Relaxed structures from a DFT study of Ti at the coincidence interface of Mo(110) with N-terminated WC-type TaN(0001)

They can include metastable forms and reference structures, such as a clean host or a free molecule. Learned potentials proposed many of the starting structures, and made any amorphous part.

A periodic cell (Mo88N56Ta42Ti), relaxed in r2SCAN with the first 43 atoms held:
187
Lattice="0 7.7175 0 -13.6428 0 0 0.6107 1.8029 22.695" pbc="T T T"
Ta -2.503 2.002 19.205
Ta -5.38 2.527 19.199
Ta -0.578 4.255 19.222
Ta -3.467 4.739 19.202
Ta -6.343 5.292 19.223
Ta -1.54 6.986 19.209
Ta -4.421 7.488 19.194
Ta -7.311 8.058 19.226
Ta 0.396 9.234 19.241
Ta -8.296 3.112 19.259
Ta -11.268 3.704 19.316
Ta -9.288 5.874 19.284
Ta -12.262 6.477 19.276
Ta -10.272 8.638 19.3
N -6.949 1.996 20.497
N -7.91 4.771 20.52
N -5.987 6.945 20.514
N -8.869 7.511 20.513
N -9.873 2.564 20.58
N -13.005 3.226 20.629
N -2.207 3.646 20.614
N -5.044 4.138 20.58
N -0.305 5.943 20.621
N -3.147 6.373 20.606
N -12.034 8.201 20.637
N -1.248 8.647 20.626
N -4.09 9.1 20.596
N -10.993 5.407 20.696
Mo -2.553 1.939 22.058
Mo -5.4 2.187 22.071
Mo -0.736 4.326 22.074
Mo -3.5 4.634 22.053
Mo -12.505 6.724 22.143
Mo -1.613 6.983 22.061
Mo -4.436 7.294 22.051
Mo 0.211 9.377 22.099
Mo -10.798 1.793 22.237
Mo -8.129 2.03 22.219
Mo -9.119 4.539 22.16
Mo -6.352 4.677 22.176
Mo -9.86 7.12 22.222
Mo -7.203 7.239 22.205
Mo -11.783 4.179 22.285
Mo -2.37 1.394 1.629
Mo -7.852 1.479 1.623
Mo -5.088 1.478 1.61
Mo -3.268 4.002 1.609
Mo -6.006 4.054 1.604
Mo -1.455 6.498 1.642
Mo -6.914 6.628 1.625
Mo -4.182 6.603 1.6
Mo -11.493 3.92 1.746
Mo -0.554 3.902 1.679
Mo -8.78 4.022 1.654
Mo -12.413 6.463 1.735
Mo -9.678 6.573 1.736
Mo -13.317 1.307 1.757
Mo -10.586 1.386 1.758
Mo -9.649 2.68 3.934
Mo -6.928 2.734 3.873
Mo -4.203 2.736 3.854
Mo -1.486 2.713 3.917
Mo -13.31 5.257 3.94
Mo -10.561 5.251 3.947
Mo -7.831 5.285 3.89
Mo -5.103 5.313 3.865
Mo -2.39 5.292 3.887
Mo -8.738 7.84 3.922
Mo -0.577 7.841 3.933
Mo -6.017 7.889 3.862
Mo -3.292 7.871 3.871
Mo -12.402 2.684 3.962
Mo -11.483 7.821 3.972
Mo -7.825 1.387 6.119
Mo -5.11 1.415 6.069
Mo -2.387 1.436 6.108
Mo -8.74 3.955 6.13
Mo -6.018 3.976 6.068
Mo -3.284 4.009 6.113
Mo -9.656 6.525 6.141
Mo -6.92 6.54 6.093
Mo -4.203 6.57 6.089
Mo -1.479 6.58 6.133
Mo -13.313 1.412 6.187
Mo -10.57 1.384 6.155
Mo -11.488 3.964 6.165
Mo -0.573 4.002 6.159
Mo -12.396 6.548 6.169
Mo -6.94 2.599 8.342
Mo -4.2 2.741 8.274
Mo -7.849 5.159 8.323
Mo -5.128 5.256 8.307
Mo -8.748 7.726 8.333
Mo -6.034 7.77 8.345
Mo -3.279 7.94 8.319
Mo -9.641 2.582 8.354
Mo -12.349 2.67 8.415
Mo -1.469 2.806 8.406
Mo -10.533 5.169 8.379
Mo -13.277 5.293 8.419
Mo -2.387 5.389 8.375
Mo -11.44 7.768 8.405
Mo -0.547 7.912 8.412
Mo -10.269 1.043 10.639
Mo -13.162 1.437 10.629
Mo -2.46 1.812 10.612
Mo -5.367 2.578 10.633
Mo -8.342 3.261 10.644
Mo -11.241 3.748 10.643
Mo -0.493 4.081 10.608
Mo -3.42 4.535 10.614
Mo -6.365 5.394 10.644
Mo -9.316 6.022 10.64
Mo -12.199 6.457 10.627
Mo -4.399 7.43 10.632
Mo -7.359 8.195 10.649
Ti -1.497 6.827 10.672
N -4.129 1.417 12.012
N -2.134 3.597 12.029
N -5.118 4.222 12.042
N -3.115 6.355 12.016
N -1.171 8.565 12.047
N -7.073 2.083 12.064
N -9.956 2.645 12.068
N -12.853 3.117 12.068
N -8.038 4.856 12.069
N -10.922 5.379 12.067
N -0.202 5.852 12.052
N -6.104 7.014 12.053
N -8.998 7.615 12.067
N -11.889 8.112 12.062
Ta -2.486 1.979 13.442
Ta -3.467 4.742 13.439
Ta -1.511 6.946 13.448
Ta -4.441 7.505 13.443
Ta -13.206 1.463 13.466
Ta -5.422 2.567 13.452
Ta -8.345 3.161 13.477
Ta -11.258 3.698 13.482
Ta -0.531 4.208 13.453
Ta -6.4 5.341 13.462
Ta -9.318 5.918 13.48
Ta -12.235 6.437 13.47
Ta -7.374 8.113 13.469
Ta -10.29 8.669 13.482
N -4.113 1.45 14.881
N -7.042 2.03 14.911
N -9.964 2.592 14.935
N -12.876 3.124 14.918
N -2.159 3.653 14.884
N -5.09 4.214 14.891
N -8.018 4.794 14.923
N -10.936 5.344 14.933
N -0.206 5.869 14.906
N -3.139 6.406 14.884
N -6.065 6.981 14.9
N -8.993 7.553 14.929
N -11.906 8.093 14.925
N -1.182 8.622 14.896
Ta -2.486 2.005 16.323
Ta -5.411 2.556 16.327
Ta -0.537 4.223 16.343
Ta -3.461 4.757 16.321
Ta -6.387 5.318 16.341
Ta -1.512 6.972 16.331
Ta -4.435 7.513 16.32
Ta 0.436 1.474 16.357
Ta -8.339 3.126 16.368
Ta -11.26 3.685 16.39
Ta -9.314 5.886 16.38
Ta -12.233 6.439 16.373
Ta -7.363 8.08 16.351
Ta -10.288 8.646 16.385
N -4.102 1.441 17.748
N -7.025 2.008 17.768
N -9.962 2.577 17.828
N -12.887 3.145 17.806
N -2.165 3.661 17.761
N -5.075 4.199 17.755
N -8.005 4.771 17.789
N -10.943 5.339 17.838
N -0.219 5.892 17.787
N -3.133 6.406 17.75
N -6.046 6.958 17.757
N -8.986 7.53 17.804
N -11.916 8.104 17.818
N -1.192 8.635 17.771

A periodic cell (Mo88N56Ta42Ti), relaxed in r2SCAN with the first 43 atoms held:
187
Lattice="0 7.7175 0 -13.6428 0 0 0.6107 1.8029 22.695" pbc="T T T"
Ta -2.503 2.002 19.205
Ta -5.38 2.527 19.199
Ta -0.578 4.255 19.222
Ta -3.467 4.739 19.202
Ta -6.343 5.292 19.223
Ta -1.54 6.986 19.209
Ta -4.421 7.488 19.194
Ta -7.311 8.058 19.226
Ta 0.396 9.234 19.241
Ta -8.296 3.112 19.259
Ta -11.268 3.704 19.316
Ta -9.288 5.874 19.284
Ta -12.262 6.477 19.276
Ta -10.272 8.638 19.3
N -6.949 1.996 20.497
N -7.91 4.771 20.52
N -5.987 6.945 20.514
N -8.869 7.511 20.513
N -9.873 2.564 20.58
N -13.005 3.226 20.629
N -2.207 3.646 20.614
N -5.044 4.138 20.58
N -0.305 5.943 20.621
N -3.147 6.373 20.606
N -12.034 8.201 20.637
N -1.248 8.647 20.626
N -4.09 9.1 20.596
N -10.993 5.407 20.696
Mo -2.553 1.939 22.058
Mo -5.4 2.187 22.071
Mo -0.736 4.326 22.074
Mo -3.5 4.634 22.053
Mo -12.505 6.724 22.143
Mo -1.613 6.983 22.061
Mo -4.436 7.294 22.051
Mo 0.211 9.377 22.099
Mo -10.798 1.793 22.237
Mo -8.129 2.03 22.219
Mo -9.119 4.539 22.16
Mo -6.352 4.677 22.176
Mo -9.86 7.12 22.222
Mo -7.203 7.239 22.205
Mo -11.783 4.179 22.285
Mo -2.369 1.395 1.63
Mo -7.852 1.48 1.622
Mo -5.089 1.479 1.607
Mo -3.269 4.004 1.608
Mo -6.004 4.055 1.605
Mo -1.454 6.5 1.64
Mo -6.915 6.63 1.624
Mo -4.18 6.605 1.601
Mo -11.493 3.923 1.746
Mo -0.554 3.902 1.681
Mo -8.781 4.024 1.656
Mo -12.413 6.465 1.736
Mo -9.676 6.574 1.733
Mo -13.318 1.31 1.756
Mo -10.588 1.387 1.762
Mo -9.648 2.683 3.934
Mo -6.926 2.738 3.873
Mo -4.198 2.74 3.859
Mo -1.486 2.717 3.914
Mo -13.31 5.261 3.946
Mo -7.83 5.288 3.888
Mo -5.105 5.318 3.861
Mo -2.39 5.297 3.886
Mo -8.739 7.842 3.922
Mo -0.576 7.845 3.937
Mo -6.018 7.893 3.861
Mo -3.295 7.874 3.867
Mo -12.403 2.683 3.966
Mo -10.565 5.253 3.951
Mo -11.48 7.825 3.965
Mo -7.824 1.39 6.118
Mo -5.11 1.422 6.072
Mo -2.377 1.448 6.122
Mo -8.74 3.957 6.131
Mo -6.019 3.981 6.065
Mo -3.288 4.016 6.102
Mo -9.654 6.526 6.14
Mo -6.919 6.544 6.091
Mo -4.202 6.578 6.086
Mo -1.484 6.587 6.137
Mo -13.304 1.422 6.172
Mo -10.572 1.385 6.156
Mo -11.481 3.968 6.165
Mo -0.575 4.01 6.16
Mo -12.402 6.544 6.186
Mo -6.939 2.604 8.347
Mo -4.199 2.764 8.278
Mo -7.844 5.162 8.323
Mo -5.123 5.261 8.301
Mo -8.746 7.726 8.331
Mo -6.036 7.776 8.344
Mo -3.293 7.952 8.315
Mo -9.637 2.583 8.351
Mo -12.36 2.674 8.418
Mo -1.468 2.804 8.399
Mo -10.534 5.167 8.384
Mo -13.272 5.297 8.421
Mo -2.382 5.392 8.374
Mo -11.435 7.774 8.401
Mo -0.548 7.915 8.419
Mo -10.27 1.037 10.642
Mo -13.172 1.409 10.622
Mo -2.444 1.764 10.594
Mo -5.357 2.554 10.631
Mo -8.35 3.262 10.642
Mo -11.236 3.761 10.628
Mo -3.434 4.593 10.63
Mo -6.362 5.398 10.642
Mo -9.307 6.029 10.638
Mo -12.199 6.469 10.634
Mo -1.481 6.808 10.611
Mo -4.38 7.402 10.633
Mo -7.357 8.197 10.648
Ti -0.531 4.135 10.684
N -4.119 1.409 12.014
N -2.133 3.605 12.035
N -5.121 4.211 12.034
N -3.127 6.344 12.014
N -1.158 8.575 12.044
N -7.073 2.082 12.063
N -9.958 2.643 12.067
N -12.874 3.125 12.061
N -8.037 4.856 12.066
N -10.922 5.388 12.062
N -0.196 5.833 12.059
N -6.099 7.014 12.053
N -8.994 7.616 12.069
N -11.884 8.114 12.07
Ta -2.49 1.98 13.438
Ta -3.464 4.732 13.444
Ta -1.506 6.946 13.449
Ta -4.442 7.505 13.445
Ta -13.2 1.468 13.463
Ta -5.422 2.563 13.45
Ta -8.345 3.16 13.475
Ta -11.263 3.697 13.476
Ta -0.534 4.203 13.458
Ta -6.4 5.34 13.46
Ta -9.318 5.918 13.48
Ta -12.233 6.441 13.474
Ta -7.372 8.113 13.469
Ta -10.288 8.671 13.482
N -4.112 1.448 14.882
N -7.042 2.03 14.91
N -9.964 2.593 14.933
N -12.873 3.123 14.92
N -2.162 3.649 14.889
N -5.09 4.213 14.89
N -8.017 4.793 14.921
N -10.935 5.344 14.932
N -0.206 5.874 14.909
N -3.135 6.406 14.881
N -6.065 6.979 14.899
N -8.992 7.553 14.929
N -11.905 8.094 14.926
N -1.183 8.619 14.892
Ta -2.486 2.003 16.323
Ta -5.411 2.555 16.327
Ta -0.537 4.223 16.344
Ta -3.461 4.756 16.322
Ta -6.387 5.317 16.341
Ta -1.511 6.971 16.331
Ta -4.435 7.512 16.32
Ta 0.437 1.474 16.357
Ta -8.339 3.126 16.367
Ta -11.26 3.685 16.388
Ta -9.314 5.886 16.379
Ta -12.233 6.439 16.374
Ta -7.363 8.08 16.351
Ta -10.287 8.646 16.385
N -4.101 1.441 17.748
N -7.025 2.007 17.768
N -9.962 2.577 17.827
N -12.887 3.146 17.806
N -2.164 3.66 17.761
N -5.075 4.198 17.755
N -8.005 4.771 17.789
N -10.942 5.339 17.838
N -0.219 5.892 17.787
N -3.132 6.405 17.751
N -6.046 6.957 17.757
N -8.985 7.529 17.803
N -11.916 8.104 17.818
N -1.192 8.635 17.771

A periodic cell (Mo88N56Ta42Ti), relaxed in r2SCAN with the first 43 atoms held:
187
Lattice="0 7.7175 0 -13.6428 0 0 0.6107 1.8029 22.695" pbc="T T T"
Ta -2.503 2.002 19.205
Ta -5.38 2.527 19.199
Ta -0.578 4.255 19.222
Ta -3.467 4.739 19.202
Ta -6.343 5.292 19.223
Ta -1.54 6.986 19.209
Ta -4.421 7.488 19.194
Ta -7.311 8.058 19.226
Ta 0.396 9.234 19.241
Ta -8.296 3.112 19.259
Ta -11.268 3.704 19.316
Ta -9.288 5.874 19.284
Ta -12.262 6.477 19.276
Ta -10.272 8.638 19.3
N -6.949 1.996 20.497
N -7.91 4.771 20.52
N -5.987 6.945 20.514
N -8.869 7.511 20.513
N -9.873 2.564 20.58
N -13.005 3.226 20.629
N -2.207 3.646 20.614
N -5.044 4.138 20.58
N -0.305 5.943 20.621
N -3.147 6.373 20.606
N -12.034 8.201 20.637
N -1.248 8.647 20.626
N -4.09 9.1 20.596
N -10.993 5.407 20.696
Mo -2.553 1.939 22.058
Mo -5.4 2.187 22.071
Mo -0.736 4.326 22.074
Mo -3.5 4.634 22.053
Mo -12.505 6.724 22.143
Mo -1.613 6.983 22.061
Mo -4.436 7.294 22.051
Mo 0.211 9.377 22.099
Mo -10.798 1.793 22.237
Mo -8.129 2.03 22.219
Mo -9.119 4.539 22.16
Mo -6.352 4.677 22.176
Mo -9.86 7.12 22.222
Mo -7.203 7.239 22.205
Mo -11.783 4.179 22.285
Mo -2.366 1.391 1.631
Mo -7.85 1.475 1.621
Mo -5.087 1.474 1.609
Mo -3.267 4 1.606
Mo -6.004 4.05 1.604
Mo -1.451 6.495 1.641
Mo -6.915 6.625 1.625
Mo -4.178 6.6 1.601
Mo -11.491 3.918 1.745
Mo -0.55 3.897 1.681
Mo -8.78 4.018 1.655
Mo -12.41 6.459 1.736
Mo -9.676 6.57 1.736
Mo -13.313 1.303 1.757
Mo -10.586 1.384 1.763
Mo -9.645 2.675 3.934
Mo -6.924 2.728 3.873
Mo -4.199 2.734 3.854
Mo -1.485 2.708 3.907
Mo -10.559 5.243 3.949
Mo -13.305 5.252 3.947
Mo -7.826 5.279 3.889
Mo -5.102 5.309 3.861
Mo -2.384 5.287 3.888
Mo -8.737 7.833 3.926
Mo -0.572 7.837 3.932
Mo -6.014 7.884 3.861
Mo -3.29 7.866 3.869
Mo -12.399 2.676 3.974
Mo -11.478 7.814 3.973
Mo -7.82 1.372 6.122
Mo -5.107 1.407 6.067
Mo -2.379 1.436 6.101
Mo -8.739 3.94 6.133
Mo -6.015 3.966 6.064
Mo -3.282 4.003 6.099
Mo -9.646 6.511 6.142
Mo -6.915 6.528 6.094
Mo -4.198 6.563 6.087
Mo -1.476 6.58 6.137
Mo -13.308 1.416 6.178
Mo -10.568 1.365 6.171
Mo -11.475 3.957 6.17
Mo -0.566 4.008 6.174
Mo -12.392 6.545 6.175
Mo -6.93 2.588 8.342
Mo -4.191 2.738 8.271
Mo -7.835 5.142 8.321
Mo -5.116 5.239 8.308
Mo -8.732 7.708 8.336
Mo -3.286 7.941 8.312
Mo -9.631 2.572 8.353
Mo -12.348 2.663 8.423
Mo -1.472 2.798 8.398
Mo -10.534 5.159 8.386
Mo -13.269 5.281 8.426
Mo -2.385 5.388 8.372
Mo -11.433 7.76 8.41
Mo -6.024 7.763 8.35
Mo -0.545 7.904 8.413
Mo -10.262 1.059 10.634
Mo -13.198 1.425 10.632
Mo -2.447 1.791 10.607
Mo -5.355 2.577 10.628
Mo -8.342 3.262 10.642
Mo -11.253 3.744 10.635
Mo -0.499 4.077 10.615
Mo -3.421 4.574 10.631
Mo -6.373 5.411 10.64
Mo -9.31 6.037 10.626
Mo -1.479 6.81 10.615
Mo -4.367 7.404 10.631
Mo -7.361 8.208 10.645
Ti -12.25 6.477 10.7
N -4.122 1.411 12.01
N -2.143 3.592 12.035
N -5.12 4.224 12.035
N -3.131 6.336 12.021
N -1.17 8.567 12.04
N -7.071 2.087 12.062
N -9.956 2.653 12.07
N -12.86 3.118 12.067
N -8.036 4.857 12.066
N -10.938 5.391 12.069
N -0.187 5.844 12.062
N -6.101 7.02 12.053
N -8.997 7.625 12.062
N -11.899 8.104 12.071
Ta -2.491 1.975 13.443
Ta -5.423 2.566 13.448
Ta -3.468 4.734 13.446
Ta -4.445 7.506 13.444
Ta -13.2 1.462 13.468
Ta -8.345 3.164 13.475
Ta -11.258 3.705 13.479
Ta -0.537 4.204 13.459
Ta -6.401 5.343 13.459
Ta -9.322 5.919 13.474
Ta -12.231 6.441 13.475
Ta -1.51 6.939 13.451
Ta -7.374 8.116 13.466
Ta -10.294 8.673 13.479
N -4.114 1.449 14.881
N -7.042 2.031 14.909
N -9.965 2.594 14.933
N -12.877 3.124 14.919
N -2.161 3.649 14.887
N -5.091 4.214 14.89
N -8.019 4.796 14.92
N -10.933 5.343 14.936
N -0.212 5.868 14.91
N -3.137 6.406 14.882
N -6.066 6.981 14.898
N -8.994 7.555 14.926
N -11.905 8.097 14.931
N -1.185 8.617 14.893
Ta -2.487 2.003 16.324
Ta -5.412 2.556 16.326
Ta -0.538 4.222 16.345
Ta -3.462 4.756 16.322
Ta -6.388 5.318 16.34
Ta -1.513 6.97 16.332
Ta -4.436 7.512 16.32
Ta -7.364 8.081 16.35
Ta 0.436 1.474 16.358
Ta -8.339 3.127 16.367
Ta -11.26 3.686 16.389
Ta -9.314 5.887 16.378
Ta -12.233 6.439 16.374
Ta -10.288 8.647 16.384
N -4.102 1.441 17.748
N -7.025 2.008 17.767
N -9.962 2.578 17.827
N -12.887 3.145 17.807
N -2.165 3.66 17.761
N -5.075 4.198 17.755
N -8.005 4.772 17.789
N -10.942 5.339 17.838
N -0.219 5.892 17.787
N -3.133 6.405 17.751
N -6.046 6.958 17.757
N -8.986 7.53 17.803
N -11.916 8.104 17.819
N -1.192 8.634 17.771

A periodic cell (Mo88N56Ta42Ti), relaxed in r2SCAN with the first 43 atoms held:
187
Lattice="0 7.7175 0 -13.6428 0 0 0.6107 1.8029 22.695" pbc="T T T"
Ta -2.503 2.002 19.205
Ta -5.38 2.527 19.199
Ta -0.578 4.255 19.222
Ta -3.467 4.739 19.202
Ta -6.343 5.292 19.223
Ta -1.54 6.986 19.209
Ta -4.421 7.488 19.194
Ta -7.311 8.058 19.226
Ta 0.396 9.234 19.241
Ta -8.296 3.112 19.259
Ta -11.268 3.704 19.316
Ta -9.288 5.874 19.284
Ta -12.262 6.477 19.276
Ta -10.272 8.638 19.3
N -6.949 1.996 20.497
N -7.91 4.771 20.52
N -5.987 6.945 20.514
N -8.869 7.511 20.513
N -9.873 2.564 20.58
N -13.005 3.226 20.629
N -2.207 3.646 20.614
N -5.044 4.138 20.58
N -0.305 5.943 20.621
N -3.147 6.373 20.606
N -12.034 8.201 20.637
N -1.248 8.647 20.626
N -4.09 9.1 20.596
N -10.993 5.407 20.696
Mo -2.553 1.939 22.058
Mo -5.4 2.187 22.071
Mo -0.736 4.326 22.074
Mo -3.5 4.634 22.053
Mo -12.505 6.724 22.143
Mo -1.613 6.983 22.061
Mo -4.436 7.294 22.051
Mo 0.211 9.377 22.099
Mo -10.798 1.793 22.237
Mo -8.129 2.03 22.219
Mo -9.119 4.539 22.16
Mo -6.352 4.677 22.176
Mo -9.86 7.12 22.222
Mo -7.203 7.239 22.205
Mo -11.783 4.179 22.285
Mo -2.376 1.405 1.632
Mo -7.855 1.487 1.622
Mo -5.093 1.487 1.61
Mo -3.273 4.014 1.605
Mo -6.01 4.061 1.609
Mo -1.458 6.51 1.638
Mo -6.919 6.637 1.625
Mo -4.185 6.613 1.6
Mo -11.496 3.931 1.745
Mo -0.559 3.91 1.679
Mo -8.786 4.028 1.651
Mo -12.417 6.473 1.734
Mo -9.678 6.583 1.736
Mo -13.321 1.318 1.755
Mo -10.592 1.396 1.758
Mo -9.652 2.704 3.933
Mo -1.494 2.734 3.909
Mo -6.935 2.76 3.87
Mo -4.21 2.754 3.863
Mo -13.316 5.278 3.94
Mo -10.568 5.271 3.947
Mo -7.832 5.313 3.895
Mo -5.109 5.334 3.859
Mo -2.399 5.312 3.885
Mo -8.745 7.866 3.92
Mo -6.022 7.91 3.858
Mo -3.298 7.889 3.868
Mo -0.585 7.861 3.931
Mo -12.41 2.701 3.965
Mo -11.487 7.84 3.967
Mo -10.582 1.42 6.15
Mo -7.826 1.409 6.122
Mo -5.117 1.452 6.067
Mo -2.392 1.468 6.108
Mo -8.75 3.984 6.129
Mo -6.028 4.005 6.066
Mo -3.29 4.038 6.095
Mo -9.661 6.557 6.137
Mo -6.931 6.563 6.086
Mo -4.217 6.607 6.098
Mo -1.487 6.608 6.131
Mo -13.319 1.449 6.169
Mo -11.493 3.997 6.161
Mo -0.587 4.036 6.158
Mo -12.41 6.581 6.17
Mo -9.656 2.625 8.346
Mo -4.208 2.792 8.278
Mo -7.851 5.213 8.325
Mo -5.112 5.267 8.296
Mo -8.775 7.773 8.33
Ti -6.026 7.816 8.338
Mo -3.28 7.979 8.323
Mo -12.369 2.698 8.413
Mo -6.959 2.673 8.355
Mo -1.475 2.834 8.401
Mo -10.556 5.205 8.374
Mo -13.282 5.321 8.417
Mo -2.395 5.424 8.375
Mo -11.451 7.803 8.393
Mo -0.568 7.941 8.414
Mo -10.272 1.033 10.644
Mo -13.164 1.425 10.632
Mo -2.433 1.794 10.603
Mo -5.347 2.523 10.625
Mo -11.237 3.746 10.642
Mo -0.486 4.108 10.621
Mo -3.399 4.566 10.626
Mo -6.347 5.372 10.637
Mo -9.299 5.999 10.648
Mo -12.203 6.451 10.638
Mo -1.452 6.796 10.614
Mo -4.392 7.337 10.629
Mo -8.341 3.23 10.652
Mo -7.371 8.153 10.663
N -4.114 1.384 12.004
N -2.128 3.58 12.032
N -5.104 4.189 12.028
N -3.11 6.331 12.015
N -1.156 8.56 12.043
N -7.067 2.061 12.057
N -9.957 2.634 12.072
N -12.852 3.108 12.066
N -8.032 4.836 12.07
N -10.918 5.374 12.069
N -0.18 5.83 12.06
N -6.092 6.993 12.054
N -8.997 7.601 12.066
N -11.885 8.103 12.069
Ta -2.484 1.963 13.439
Ta -5.416 2.547 13.445
Ta -3.461 4.721 13.442
Ta -1.503 6.933 13.449
Ta -4.436 7.49 13.443
Ta -13.198 1.453 13.468
Ta -8.339 3.147 13.477
Ta -11.254 3.689 13.484
Ta -0.528 4.191 13.46
Ta -6.392 5.324 13.46
Ta -9.31 5.905 13.484
Ta -12.224 6.431 13.477
Ta -7.366 8.097 13.47
Ta -10.283 8.659 13.484
N -4.108 1.438 14.879
N -7.036 2.018 14.909
N -9.96 2.583 14.936
N -12.872 3.116 14.92
N -2.155 3.641 14.885
N -5.084 4.201 14.887
N -8.012 4.783 14.922
N -10.931 5.335 14.936
N -0.203 5.862 14.907
N -3.13 6.395 14.88
N -6.06 6.968 14.899
N -8.988 7.544 14.93
N -11.901 8.085 14.928
N -1.18 8.609 14.893
Ta -2.483 1.997 16.323
Ta -5.408 2.548 16.326
Ta -0.534 4.216 16.345
Ta -3.458 4.749 16.321
Ta -6.384 5.309 16.341
Ta -1.509 6.964 16.332
Ta -4.432 7.505 16.32
Ta 0.439 1.467 16.359
Ta -8.335 3.118 16.368
Ta -11.257 3.679 16.391
Ta -9.31 5.879 16.381
Ta -12.23 6.433 16.376
Ta -7.36 8.073 16.351
Ta -10.285 8.64 16.386
N -4.1 1.437 17.747
N -7.023 2.003 17.767
N -9.96 2.574 17.827
N -12.885 3.142 17.806
N -2.163 3.657 17.76
N -5.073 4.194 17.755
N -8.003 4.767 17.789
N -10.941 5.336 17.838
N -0.217 5.889 17.787
N -3.131 6.402 17.75
N -6.044 6.953 17.756
N -8.984 7.526 17.803
N -11.914 8.101 17.818
N -1.191 8.631 17.771
